Relaxed surfaces of Hf9TaInO21 (P-1)

Miller indices refer to the conventional cell with roughly a = 5.1 Å, b = 5.2 Å, c = 29.5 Å, alpha = 83.8°, beta = 87.3°, gamma = 89.5°. A slab's termination, or an adsorbate's site, needn't be the most stable one. Unless it was free, the lattice is the bulk crystal's, which may come from another functional.

A (001) slab (18 Hf, 2 In, 42 O and 2 Ta atoms), relaxed in r2SCAN:
64
Lattice="5.064 0 0 0.0323 5.1879 0 0 0 44.2088" pbc="T T F"
In 5.042 2.702 7.709
O 3.679 3.912 9.064
O 3.82 1.385 9.25
O 1.08 3.649 9.749
Ta 2.698 2.695 10.187
Hf 4.805 5.134 10.382
O 1.399 1.161 10.699
O 3.212 4.112 11.532
O 3.655 1.662 11.776
O 0.438 4.608 12.357
Hf 2.082 0.538 12.668
Hf 4.328 3.134 13.169
O 0.963 2.033 13.428
O 2.764 4.277 14.117
O 3.264 1.595 14.371
O 5.079 3.806 15.041
Hf 1.72 2.706 15.338
Hf 3.882 0.124 15.764
O 0.538 1.206 16.051
O 2.356 4.184 16.742
O 2.837 1.675 16.983
O 4.649 4.664 17.677
Hf 1.271 0.555 17.957
Hf 3.481 3.151 18.388
O 0.129 2.073 18.671
O 1.927 4.272 19.369
O 2.424 1.593 19.598
O 4.221 3.791 20.3
Hf 0.871 2.715 20.581
Hf 3.046 0.124 21.011
O 4.769 1.197 21.285
O 1.514 4.189 21.988
O 1.999 1.681 22.221
O 3.808 4.674 22.924
Hf 0.435 0.559 23.198
Hf 2.642 3.155 23.628
O 4.356 2.08 23.909
O 1.089 4.278 24.611
O 1.586 1.598 24.84
O 3.384 3.797 25.538
Hf 0.032 2.719 25.821
Hf 2.21 0.127 26.252
O 3.928 1.206 26.532
O 0.676 4.195 27.226
O 1.157 1.687 27.466
O 2.975 4.664 28.158
Hf 4.662 0.559 28.445
Hf 1.793 3.164 28.87
O 3.498 2.064 29.168
O 0.249 4.275 29.838
O 0.748 1.593 30.092
O 2.549 3.837 30.78
Hf 4.248 2.736 31.04
Hf 1.399 0.144 31.54
O 3.075 1.262 31.852
O 4.922 4.208 32.432
O 0.301 1.758 32.677
O 2.114 4.709 33.51
Hf 3.772 0.736 33.827
Ta 0.815 3.175 34.022
O 2.433 2.221 34.46
O 4.756 4.486 34.959
O 4.898 1.958 35.145
In 3.534 3.169 36.499

A (-113) slab (72 Hf, 8 In, 168 O and 8 Ta atoms), relaxed in r2SCAN:
256
Lattice="7.2723 0 0 -0.5736 30.7613 0 0 0 29.43" pbc="T T F"
O 4.551 22.373 7.464
O 3.23 8.088 7.642
O 1.553 10.548 7.758
O 5.518 25.929 7.758
In 1.714 14.491 7.91
O 1.169 21.958 7.888
O 7.118 7.666 8.073
Hf 6.357 21.569 8.162
O 2.602 25.305 8.203
Hf 5.082 7.348 8.266
Hf 4.537 24.353 8.344
O 5.173 9.47 8.408
O 3.647 5.749 8.512
O 4.935 20.017 8.459
Hf 3.117 21.078 8.54
O 6.515 23.534 8.5
Hf 1.765 6.749 8.638
Ta 3.068 9.875 8.59
O 0.284 28.041 8.635
O 1.727 0.989 8.907
Hf -0.065 9.806 8.927
O 2.002 19.478 8.901
Hf 1.225 23.872 8.879
O 0.724 5.132 8.954
In 5.489 13.734 9.08
O 0.052 15.27 9.092
Hf 2.088 27.214 9.247
O 4.122 27.714 9.259
O 6.163 0.347 9.367
O 3.029 23.007 9.442
Hf 6.013 26.865 9.445
O 2.267 29.314 9.414
O 3.194 15.096 9.492
Hf 0.297 30.083 9.498
O 1.744 8.781 9.552
O 0.575 25.665 9.738
O 3.859 3.047 9.781
O 5.114 17.372 9.835
O -0.028 11.381 10.032
Hf 4.186 29.683 10.022
O 5.031 7.058 10.135
O 3.387 10.83 10.103
O 6.388 21.274 10.073
O 4.929 25.112 10.15
Hf 5.648 2.217 10.39
Hf 3.894 5.08 10.522
Hf -0.307 16.496 10.548
Hf 5.222 19.392 10.499
O 3.459 20.756 10.547
Hf 2.273 1.919 10.551
O 0.372 2.713 10.597
O 5.776 4.38 10.601
O 2.105 6.491 10.611
O -0.17 18.642 10.622
O 6.036 28.826 10.559
Ta 3.735 16.307 10.748
O 1.786 17 10.687
Hf 1.811 19.08 10.829
O 4.108 0.709 10.875
Hf 0.47 4.816 10.914
O 6.817 9.034 10.928
O 0.868 23.322 10.874
O 5.385 15.104 10.964
O 1.971 27.136 11.237
O 1.32 0.073 11.282
O 2.341 4.032 11.57
O 5.247 11.999 11.622
O 3.678 18.378 11.605
Hf 2.794 22.48 11.554
Hf 1.501 8.276 11.682
O 6.331 26.514 11.723
O 4.775 22.897 11.849
O 3.484 8.661 11.884
Ta 6.805 10.98 11.933
O 1.266 20.906 11.931
Hf 6.662 22.13 11.922
O 2.816 24.587 11.87
Hf 0.906 25.34 11.85
O -0.074 6.625 11.992
Hf 5.343 7.836 12.004
O 1.53 10.338 11.999
O 3.827 29.147 12.014
Hf 3.58 10.837 12.211
Hf 4.81 24.991 12.186
O 5.484 2.204 12.37
O 4.331 6.026 12.392
O 5.672 20.32 12.351
O 6.838 16.528 12.64
O 3.646 15.953 12.677
Hf 5.761 28.316 12.652
O 2.584 1.639 12.817
O 6.719 24.169 12.841
O 5.454 9.822 12.899
In 1.462 14.204 12.915
Hf 4.444 0.434 12.971
O 0.45 28.732 13.026
O 5.785 30.434 12.965
In 5.428 14.306 13.087
O 4.198 26.791 13.141
Hf 2.347 28.005 13.085
O 0.12 4.254 13.153
O 1.429 18.567 13.187
Hf 1.07 0.083 13.302
O 3.266 12.497 13.349
O -0.006 11.838 13.53
O 2.521 22.417 13.546
O 1.179 8.105 13.624
O 1.352 26.224 13.636
Hf 2.02 3.448 13.725
Hf 3.309 17.625 13.833
Hf 1.532 20.572 14.029
O -0.322 21.819 13.99
O 2.405 30.026 13.969
O 4.003 3.857 14.096
O 2.094 5.554 14.092
Hf 0.193 6.264 14.093
O 5.61 7.509 14.072
O 5.341 18.09 14.125
O 3.41 19.809 14.062
O 0.468 1.881 14.248
Hf 5.906 3.126 14.171
Ta 0.073 17.486 14.161
Hf 5.371 20.193 14.347
O 4.465 24.461 14.33
Hf 4.065 5.953 14.433
O 3.155 10.135 14.384
O 1.614 16.284 14.35
O 4.902 1.328 14.731
O 5.52 28.255 14.699
O -0.005 19.448 15.046
Hf 6.357 23.63 14.997
O 5.957 5.122 15.1
Hf 5.051 9.39 15.083
O 1.536 13.299 15.08
O 2.682 27.702 15.182
O 5.081 11.493 15.305
Ta 3.077 12.097 15.269
Hf 2.957 23.319 15.337
O 1.056 24.029 15.338
O 6.419 25.726 15.334
Hf 4.516 26.457 15.259
O 3.472 7.764 15.44
Hf 1.618 9.011 15.401
O 7.012 9.774 15.368
O 4.812 22.074 15.358
O 0.171 30.318 15.461
Hf -0.159 11.958 15.597
Hf 1.13 26.135 15.705
O 1.797 3.359 15.794
O 1.971 21.478 15.806
O 0.629 7.166 15.884
O 3.156 17.745 15.9
O -0.116 17.086 16.081
Hf 2.08 29.499 16.128
O 1.721 11.016 16.243
Hf 0.803 1.578 16.345
O 6.224 2.792 16.289
In 4.995 15.277 16.343
O 3.03 25.329 16.277
O 2.7 0.851 16.404
In 1.688 15.379 16.515
O 4.968 19.761 16.531
Hf 5.978 29.149 16.459
O 4.064 29.91 16.465
O 3.704 5.414 16.589
O 0.566 27.944 16.613
Hf 4.661 1.267 16.778
O 3.585 13.055 16.79
O 6.776 13.63 16.753
O 6.091 23.557 17.038
O 4.75 9.263 17.079
O 4.938 27.379 17.06
Hf 5.612 4.592 17.244
Hf 6.842 18.746 17.219
O 6.595 0.436 17.416
O 1.62 19.245 17.431
Hf 5.079 21.747 17.426
O 3.224 22.958 17.438
Hf 3.761 7.453 17.508
O 1.884 8.677 17.499
Ta 3.617 18.603 17.497
O -0.334 20.922 17.546
Hf 2.244 4.243 17.58
O 0.334 4.996 17.56
O 5.647 6.686 17.581
O 4.091 3.069 17.707
Hf 1.649 21.307 17.748
O 6.744 11.205 17.825
O 5.175 17.584 17.808
Hf 0.356 7.103 17.876
O 0.809 25.551 17.86
O 1.83 29.51 18.148
O 1.178 2.447 18.193
O 5.037 14.479 18.466
O 3.605 20.549 18.502
Hf 2.68 24.767 18.516
O 2.282 6.261 18.556
Hf 1.339 10.503 18.601
O 6.314 28.874 18.555
O 1.364 12.583 18.743
Ta 6.688 13.276 18.682
O 3.32 10.941 18.808
O 1.045 23.092 18.819
O 4.646 25.203 18.83
O 2.778 26.87 18.833
O 4.386 0.757 18.872
O 6.963 8.827 18.883
Hf 5.2 10.191 18.931
Hf 3.457 13.087 18.882
Hf 6.528 24.503 18.908
Hf 0.877 27.664 18.879
Hf 4.775 27.366 19.04
O 5.493 4.471 19.28
O -0.237 18.753 19.327
O 5.391 22.525 19.295
O 4.034 8.309 19.357
O 3.178 18.201 19.399
Hf 5.662 30.661 19.408
O 5.308 12.211 19.595
O 6.563 26.536 19.649
O 2.575 3.918 19.692
O -0.044 14.487 19.938
O 1.406 20.802 19.878
Hf 2.279 30.261 19.932
O 0.883 0.269 20.016
Hf 4.409 2.718 19.985
O 0.121 6.576 19.988
O 4.259 29.236 20.063
O 6.3 1.869 20.171
Hf 1.062 2.369 20.183
O 3.098 14.313 20.338
In 4.933 15.849 20.35
O 1.147 10.105 20.529
Hf 3.215 19.777 20.503
O 2.426 24.451 20.476
O 1.423 28.594 20.523
Hf 1.925 5.711 20.551
O 2.866 1.542 20.795
Ta 0.082 19.708 20.84
Hf 1.385 22.834 20.792
O 3.907 6.048 20.93
Hf 0.033 8.505 20.89
O 6.776 23.833 20.918
O 5.487 9.566 20.971
O 5.25 20.113 21.022
Hf 5.885 5.23 21.086
O 0.547 4.278 21.227
Hf 5.34 22.235 21.164
Hf 4.066 8.014 21.268
O 3.304 21.917 21.357
O 1.981 7.625 21.542
In 1.436 15.092 21.52
O 4.904 3.654 21.672
O 1.597 19.035 21.672
O -0.08 21.495 21.788
O 5.871 7.21 21.967

A (111) slab (54 Hf, 6 In, 126 O and 6 Ta atoms), relaxed in r2SCAN:
192
Lattice="7.2271 0 0 -2.8174 29.0808 0 0 0 26.3528" pbc="T T F"
O 5.079 16.832 7.074
O 1.76 16.586 7.365
O 2.224 7.924 7.846
Hf -0.164 17.129 7.776
O -0.452 19.014 7.754
O 2.809 18.989 7.883
O 1.863 5.379 7.968
Ta 3.494 17.212 7.996
O 5.565 7.421 8.076
O 4.882 4.814 8.243
Hf 0.433 6.93 8.199
O 1.618 2.531 8.294
Hf 3.671 6.391 8.425
O 1.262 0.03 8.48
O 5.024 1.981 8.607
Hf 7.059 1.569 8.732
O 1.375 28.504 8.691
O -1.771 26.289 8.807
Hf 3.097 1.089 8.896
O -2.164 23.789 8.967
O 0.241 8.711 9.109
O 1.619 25.705 9.144
O 0.674 23.127 9.17
Hf 3.664 25.339 9.217
O 4.91 20.896 9.338
Hf 2.158 9.482 9.413
O 1.295 11.233 9.437
In -1.277 14.507 9.431
O 3.652 15.945 9.445
Hf -0.312 24.853 9.395
O 4.484 18.262 9.528
O 4.152 10.371 9.583
Hf -0.826 19.536 9.647
Hf 3.085 19.999 9.596
O -0.283 3.347 9.694
Hf 1.597 4.147 9.69
Hf 5.536 8.812 9.704
O -0.048 17.434 9.7
O 4.244 13.186 9.831
Hf 4.949 3.748 9.9
O 0.431 6.043 9.92
O 3.713 7.827 9.936
O 1.031 20.309 9.907
In 2.261 14.238 9.982
O 3.349 5.324 10.2
O 3.54 27.143 10.156
Hf -1.797 27.925 10.193
O 3.145 2.71 10.307
O 7.064 0.684 10.44
Hf 1.55 27.538 10.384
O 2.937 21.914 10.49
O 2.785 0.114 10.685
Hf 4.829 22.61 10.671
O -0.248 26.525 10.826
Hf 0.965 22.234 10.886
O 3.699 24.518 10.947
Ta 4.606 11.747 11.003
O 6.176 10.265 11.072
O -0.871 12.814 11.17
O 1.981 16.792 11.174
O -0.627 23.938 11.195
O 1.695 9.462 11.31
Hf 4.008 17.179 11.281
O 5.897 7.658 11.357
Hf 0.822 11.559 11.367
O -1.493 15.961 11.432
O 3.195 19.171 11.427
O -0.865 21.285 11.362
O 5.517 5.041 11.555
O 2.848 11.887 11.644
O -1.139 18.615 11.634
Ta 0.207 17.048 11.704
O 1.167 4.373 11.758
Hf 3.998 6.639 11.788
O 5.306 2.384 11.866
Hf 0.157 6.224 11.993
O 2.116 28.838 12.047
Hf 3.444 1.419 12.248
O 2.037 6.913 12.18
O -2.209 28.178 12.273
O 1.907 26.197 12.37
Hf 6.789 0.976 12.473
O 1.53 23.578 12.54
O 1.438 1.734 12.565
O 3.971 8.55 12.737
O 4.362 22.883 12.727
Hf 0.044 25.229 12.736
O 1.359 20.941 12.864
Hf 5.838 9.32 12.986
O 4.929 11.264 13.021
Hf 3.383 24.794 12.951
In 2.585 14.568 13.149
O 0.87 18.355 13.088
Hf -0.565 20.025 13.112
O -1.959 25.52 13.101
Hf 1.977 8.766 13.24
O 0.942 12.973 13.175
In -1.173 14.224 13.204
O 0.469 15.818 13.177
O 3.37 3.271 13.252
O 0.542 10.437 13.265
O 3.71 17.527 13.332
Hf 5.256 3.998 13.402
Hf 2.801 19.472 13.367
O 0.053 7.85 13.489
Hf 1.368 3.563 13.617
O 4.277 5.908 13.626
O 4.668 20.242 13.616
O -0.119 5.214 13.813
O -0.026 27.057 13.787
Hf 1.849 27.815 13.879
O 6.732 2.595 13.983
O 3.621 0.613 14.08
Hf -2.032 27.373 14.105
O -0.625 21.878 14.173
O 3.706 29.035 14.306
Hf 1.255 22.567 14.36
O 3.333 26.407 14.487
Ta 1.204 11.744 14.649
Hf 4.641 22.152 14.564
O 0.245 24.418 14.595
O 2.55 10.176 14.718
O -1.436 16.904 14.709
O 3.122 23.751 14.798
O 5.444 9.621 14.926
O 2.905 12.831 14.921
O 2.277 7.507 14.991
Hf 0.59 17.233 14.986
O -0.283 19.329 15.043
O 2.742 21.134 14.996
Hf 4.631 11.613 15.072
O 2.039 4.853 15.158
O -0.569 11.999 15.179
O 2.283 15.978 15.183
Ta 4.033 17.044 15.35
O 2.463 18.527 15.281
O 4.94 4.273 15.405
O 1.66 2.267 15.527
Hf 0.447 6.557 15.467
Hf 3.81 6.181 15.682
O -1.373 28.677 15.668
O 5.702 6.877 15.863
O 1.575 28.108 15.912
Hf 7.089 1.253 15.969
O -1.733 26.082 16.046
Hf 3.209 0.867 16.16
O 5.099 1.648 16.197
O -1.937 23.467 16.153
O 0.381 8.482 16.446
In -0.849 14.553 16.37
O 4.926 20.964 16.417
O 0.981 22.748 16.433
O 4.395 15.606 16.522
Hf 3.69 25.044 16.452
Hf 3.103 19.979 16.648
Hf 2.238 9.255 16.706
O 1.46 11.357 16.653
Hf -0.185 24.645 16.662
O 1.695 25.444 16.659
Hf 5.554 8.792 16.757
O 4.155 10.53 16.824
O 4.487 18.42 16.77
O 4.987 12.847 16.908
In 2.689 14.284 16.922
O 0.117 17.559 16.916
Hf -0.746 19.309 16.94
Hf 1.724 3.938 16.958
O 3.729 7.896 17.015
Hf 4.975 3.452 17.136
O -0.207 3.086 17.209
O 0.738 5.665 17.182
O 1.171 20.081 17.244
O 3.576 5.002 17.386
O 3.183 2.502 17.546
Hf -1.685 27.703 17.457
Hf 1.58 27.222 17.621
O 0.037 0.287 17.662
O 3.615 26.81 17.746
Hf 4.968 22.4 17.928
O 0.15 28.762 17.873
O 3.757 23.977 18.11
O -0.206 26.26 18.059
Hf 0.979 21.861 18.154
O 3.074 21.37 18.276
Ta 5.145 11.58 18.357
O -0.452 23.412 18.384
O 5.83 9.803 18.47
O -0.813 20.868 18.507
O 1.864 9.777 18.599
Hf 1.576 11.662 18.577
O -0.348 12.205 18.987
O 3.56 11.959 19.279

A (11-1) slab (54 Hf, 6 In, 126 O and 6 Ta atoms), relaxed in r2SCAN with the first 76 atoms held:
192
Lattice="7.2271 0 0 -2.6415 29.8954 0 0 0 27.7417" pbc="T T F"
Hf 5.521 10.76 11.629
Hf 0.634 0.022 11.69
Ta 0.283 19.298 11.767
O -1.41 18.265 11.873
O 1.605 4.231 11.964
O 1.321 23.364 12.022
O 3.616 9.906 12.184
O 3.332 29.039 12.242
O -0.879 15.006 12.333
Ta 4.655 13.972 12.439
Hf -0.282 3.353 12.516
Hf -0.583 22.511 12.577
O 0.584 8.067 12.722
O 1.245 1.738 12.809
O 6.101 12.479 12.78
Hf 0.846 13.911 12.829
O 0.905 20.891 12.834
O 0.297 27.205 12.785
Hf 3.091 2.99 12.853
O 4.981 3.733 12.927
O 2.858 14.377 12.9
Hf 2.819 22.096 12.879
O -0.34 5.441 13.017
O 4.682 22.867 12.985
Hf 1.547 6.186 13.091
O 3.397 7.438 13.134
O -0.631 24.579 13.088
O 4.052 1.107 13.22
O 1.68 11.904 13.17
Hf 1.263 25.321 13.153
O 3.105 26.579 13.195
O 3.735 20.181 13.261
Hf 4.923 5.821 13.426
O 0.532 18.474 13.528
Hf 4.624 24.965 13.493
O 5.892 10.022 13.705
In 2.608 17.085 13.707
O -1.623 29.171 13.762
O 3.035 4.943 13.98
In -1.196 17.03 14.035
O 2.747 24.092 14.037
Hf 4.014 9.149 14.249
O 0.88 15.64 14.214
Hf 3.716 28.293 14.315
O 0.001 3.112 14.522
O 5.534 7.535 14.547
O 4.904 13.934 14.48
Hf 0.149 8.793 14.589
O -0.268 22.211 14.572
O -1.986 26.676 14.608
O 2.043 9.536 14.654
Hf -0.135 27.928 14.65
O 1.752 28.673 14.725
O 6.3 0.486 14.815
O 3.957 11.247 14.756
O -1.446 19.737 14.842
Hf 0.962 1.229 14.889
O 2.808 2.481 14.933
Hf 5.82 12.018 14.863
O 0.506 13.223 14.907
Hf 0.566 20.203 14.913
O 1.115 6.909 14.956
O 2.538 21.635 14.962
O 0.827 26.047 15.02
Hf 4.336 0.866 15.226
Hf 1.995 11.603 15.165
Ta 3.984 20.142 15.302
O 2.291 19.109 15.409
O 5.307 5.075 15.499
O 5.023 24.208 15.558
O 0.09 10.75 15.719
O -0.193 29.883 15.778
O 2.822 15.85 15.869
Ta 1.129 14.816 15.975
Hf 3.419 4.196 16.052
Hf 3.118 23.355 16.112
O 5.127 18.142 7.33
O -0.438 20.439 7.52
O 2.845 20.425 7.635
O 1.813 17.973 7.678
Hf -0.121 18.612 7.927
Ta 3.543 18.714 8.15
O 5.158 3.622 8.49
O 4.923 22.675 8.582
O 1.305 3.167 8.859
Hf 3.089 21.828 9.042
Hf 3.39 2.752 9.097
O 4.182 7.184 9.146
O 1.007 22.188 9.21
O 3.987 26.355 9.239
O 4.794 1.159 9.268
Hf -0.864 21.356 9.271
O 4.524 20.112 9.39
O 2.843 23.89 9.367
Hf 6.609 2.179 9.46
O -0.136 6.501 9.52
O 3.206 4.684 9.64
Hf 5.147 5.551 9.556
Hf 4.834 24.632 9.625
O -0.436 25.629 9.575
O 0.503 0.596 9.747
O 3.766 17.798 9.838
O -0.015 19.284 9.75
Hf 1.231 4.988 10.018
Hf 0.943 24.137 10.08
O 2.149 9.191 10.201
In -1.26 16.29 10.168
O 1.866 28.275 10.291
O 6.675 4.049 10.501
O -0.885 23.254 10.579
Hf 0.406 8.318 10.733
In 2.354 16.126 10.707
O 5.586 8.853 10.801
Hf 0.08 27.409 10.816
Hf 3.686 7.985 10.926
O 4.31 15.098 10.904
O 3.374 2.27 10.979
O 1.28 13.096 11.001
O 3.206 21.415 11.021
Hf 3.429 27.082 10.985
O 1.885 6.702 11.055
O 0.213 10.469 11.079
O 1.587 25.812 11.136
O -1.907 27.856 11.113
Hf 4.474 0.331 11.258
Hf 2.088 11.344 11.336
O 4.137 12.288 11.266
O 2.072 18.962 11.332
Hf 4.097 19.41 11.338
O -0.037 29.495 11.298
O 4.768 6.136 11.42
O -1.127 20.805 11.41
O 6.247 1.682 11.453
O 4.347 25.144 11.481
O 5.033 2.536 16.288
O 4.292 8.97 16.261
O 2.538 13.309 16.332
O 3.871 27.978 16.322
O 1.449 4.619 16.443
Hf 4.542 14.705 16.403
O -0.661 15.153 16.41
Hf -0.677 22.771 16.406
Hf 6.807 3.888 16.484
O 4.502 21.826 16.475
O 3.319 6.258 16.629
O -0.175 8.302 16.606
O 5.433 12.699 16.721
O 0.132 21.018 16.741
O 1.199 23.645 16.663
O -0.473 27.412 16.687
O 0.679 1.948 16.762
Hf 5.21 7.032 16.757
O 4.329 19.016 16.838
Hf -2.274 26.13 16.816
Hf 1.332 6.706 16.925
O 3.053 25.261 16.94
In -0.942 17.988 17.034
Hf 1.006 25.796 17.008
O 4.605 0.17 17.241
O 2.297 10.861 17.163
O -0.454 5.84 17.451
O -0.737 24.923 17.541
In 2.672 17.824 17.574
Hf 0.469 9.977 17.662
Hf 0.181 29.126 17.724
O 4.873 16.316 17.904
O 3.55 3.623 17.995
O 1.426 14.83 17.992
Hf 3.805 9.482 18.117
O -1.795 29.43 18.102
O 1.848 8.485 18.167
O 1.548 27.613 18.221
Hf 3.492 28.563 18.186
Hf 4.671 2.04 18.282
O 5.796 10.224 18.375
O 4.115 14.003 18.351
O 6.486 3.06 18.474
O 4.652 7.76 18.503
O 0.405 11.926 18.531
Hf 2.276 12.758 18.471
Hf 0.663 1.467 18.644
O 4.457 26.93 18.595
Hf 5.55 12.287 18.7
O 2.749 1.052 18.883
O 3.716 11.439 19.159
O 6.123 0.597 19.252
Ta 5.096 15.4 19.591
Hf 1.533 15.502 19.815
O 5.794 13.69 20.107
O -0.401 16.141 20.064
O 1.849 13.675 20.221
O 3.512 15.972 20.412

A (-111) slab (54 Hf, 6 In, 126 O and 6 Ta atoms), relaxed in r2SCAN with the first 76 atoms held:
192
Lattice="7.2723 0 0 -0.3988 29.2142 0 0 0 26.9335" pbc="T T F"
O 5.641 6.347 11.192
O 4.715 8.985 11.246
Hf 3.736 7.063 11.35
Hf 5.772 28.405 11.517
Hf 0.342 6.665 11.647
O 1.894 8.307 11.585
O 4.224 26.764 11.581
O 0.019 19.137 11.754
Hf 2.373 27.999 11.803
O 1.403 26.085 11.906
O 3.61 12.547 11.98
O 6.837 13.298 12.021
In 5.016 15.01 12.027
O 0.471 28.719 11.972
O 2.24 5.72 12.063
In 1.682 14.899 12.236
O -0.139 16.611 12.242
O 4.459 24.189 12.2
O 6.227 1.19 12.291
O 3.089 17.361 12.284
O 5.296 3.824 12.357
Hf 4.325 1.91 12.46
O 6.68 10.772 12.509
Hf 6.357 23.244 12.616
Hf 0.927 1.504 12.746
O 2.475 3.145 12.682
O 4.805 21.602 12.678
Hf 1.319 9.876 12.924
Hf 2.962 22.846 12.913
O 7.004 8.2 12.976
O 1.983 20.924 13.017
O 1.058 23.562 13.071
O 2.825 0.562 13.168
Hf 5.148 9.425 13.185
O 4.172 7.534 13.296
O 5.01 19.06 13.347
O 3.27 10.202 13.381
O 6.413 25.247 13.394
O 5.482 27.883 13.459
O -0.035 5.633 13.589
Hf 4.513 25.969 13.562
O 1.37 11.907 13.65
Ta 6.66 12.435 13.802
Hf 6.864 17.95 13.84
Hf 1.112 25.562 13.847
O 2.661 27.203 13.784
O 5.133 13.66 13.897
Hf 1.863 4.694 14.012
Hf 3.384 12.306 14.019
O 5.115 16.596 13.962
O 0.315 3.053 14.075
Ta 3.587 17.821 14.057
O 1.606 18.35 14.209
Hf 5.735 4.287 14.297
O 3.01 24.624 14.27
O 4.766 2.373 14.4
O 3.834 5.01 14.465
O 5.237 11.196 14.512
O 6.977 20.054 14.478
O 6.075 22.722 14.563
O 0.549 0.479 14.692
Hf 5.1 20.831 14.674
O 1.917 6.694 14.788
O 0.992 9.332 14.842
Hf 0.013 7.41 14.946
Hf 1.656 20.381 14.935
O 3.244 22.056 14.883
Hf 2.048 28.752 15.113
Hf 3.891 7.012 15.243
O 5.443 8.654 15.181
O 0.5 27.112 15.177
O 3.568 19.484 15.35
Hf 5.922 28.346 15.399
O 4.952 26.432 15.502
In 1.293 15.357 15.623
O 4.02 29.066 15.568
O 0.685 0.024 7.545
O 4.171 28.759 7.829
O 0.636 26.714 7.987
Hf 2.078 28.31 8.031
In 1.48 14.881 8.294
O 4.894 26.16 8.333
Hf 6.098 27.741 8.29
O 0.898 23.88 8.638
O 1.642 3.465 8.708
O 2.664 0.931 8.784
Hf 0.699 1.79 8.877
O 3.094 10.593 8.95
O 6.032 2.702 8.964
O 4.741 23.341 9.045
O 6.809 16.202 9.132
O 1.268 21.402 9.12
Hf 4.641 1.176 9.249
Hf 2.686 22.97 9.164
O 6.937 9.972 9.274
O 3.657 13.74 9.295
O 3.434 8.066 9.381
Hf 4.863 9.631 9.418
O 5.651 20.787 9.406
Hf 6.699 22.484 9.393
O 6.429 0.153 9.606
Hf 1.581 9.018 9.689
O 1.212 12.899 9.735
O 0.523 7.368 9.758
O 1.492 18.575 9.801
Hf 0.925 25.65 9.841
O 2.083 27.553 9.828
O 2.814 24.866 9.892
O 3.72 5.238 10.081
O 5.104 11.535 10.082
Ta 3.129 12.281 10.124
Hf 4.809 25.271 10.107
O 6.438 26.896 10.192
O 1.86 16.167 10.352
Ta 0.062 17.312 10.419
Hf 3.311 17.665 10.414
O 5.366 18.062 10.413
O 3.997 2.692 10.519
Hf 5.509 4.338 10.458
Hf 2.153 3.976 10.587
Hf 7.077 11.787 10.582
O 6.64 24.295 10.605
O 1.141 2.018 10.791
O 0.24 4.691 10.79
O 3.434 19.67 10.913
O 1.522 10.714 10.998
Hf 1.534 20.417 10.995
O 2.644 22.329 10.973
O 4.263 0.152 11.052
Hf 5.441 20.069 11.219
O -0.25 21.765 11.291
O -0.073 12.961 15.523
O 3.005 13.637 15.636
O 5.796 6.05 15.699
O 3.359 16.966 15.838
O 0.835 24.57 15.846
O 2.55 1.522 15.949
In 5.223 15.299 15.942
O 6.837 17.598 15.904
O 1.637 4.194 15.967
O 3.016 11.026 16.117
Hf 0.636 2.225 16.175
O 6.061 3.518 16.236
Hf 4.55 1.868 16.303
O 1.027 21.958 16.253
Hf 2.665 23.585 16.336
O 3.223 8.481 16.568
O 5.378 21.285 16.632
Hf 6.56 23.204 16.63
O 4.665 23.957 16.593
O 6.337 0.977 16.671
Hf 4.837 10.138 16.654
O 0.305 7.854 16.911
Hf 1.466 9.78 16.875
O 6.844 10.567 16.889
O 1.466 19.536 16.863
O 1.821 28.102 17.015
Hf 0.814 26.415 17.08
O 3.63 6.037 17.152
Hf 3.171 18.448 17.277
Hf 4.832 25.857 17.336
O 4.9 12.161 17.444
Hf 6.954 12.56 17.39
Ta 2.919 12.897 17.43
O 2.762 25.53 17.397
O 6.22 27.425 17.351
Hf 5.419 5.03 17.509
O 1.099 14.043 17.565
O 5.17 18.689 17.697
O 4.03 3.503 17.798
Ta -0.118 17.916 17.772
O 6.603 24.948 17.843
Hf 2.087 4.426 17.879
O 1.156 2.741 18.047
O 0.117 5.273 17.999
O 1.499 11.62 18.034
O 2.527 22.757 18.133
O 1.78 17.338 18.16
Hf 1.379 21.155 18.163
O 4.702 9.321 18.442
Hf 5.355 20.561 18.424
Hf 3.549 7.689 18.467
O 6.817 22.139 18.478
O 6.572 16.482 18.604
O 3.304 20.189 18.63
Hf 0.307 7.133 18.717
O 3.449 14.019 18.71
O 1.736 8.73 18.751
O 5.486 6.702 18.904
O -0.119 19.629 18.914
O 2.103 6.205 19.206
In 1.558 15.293 19.596
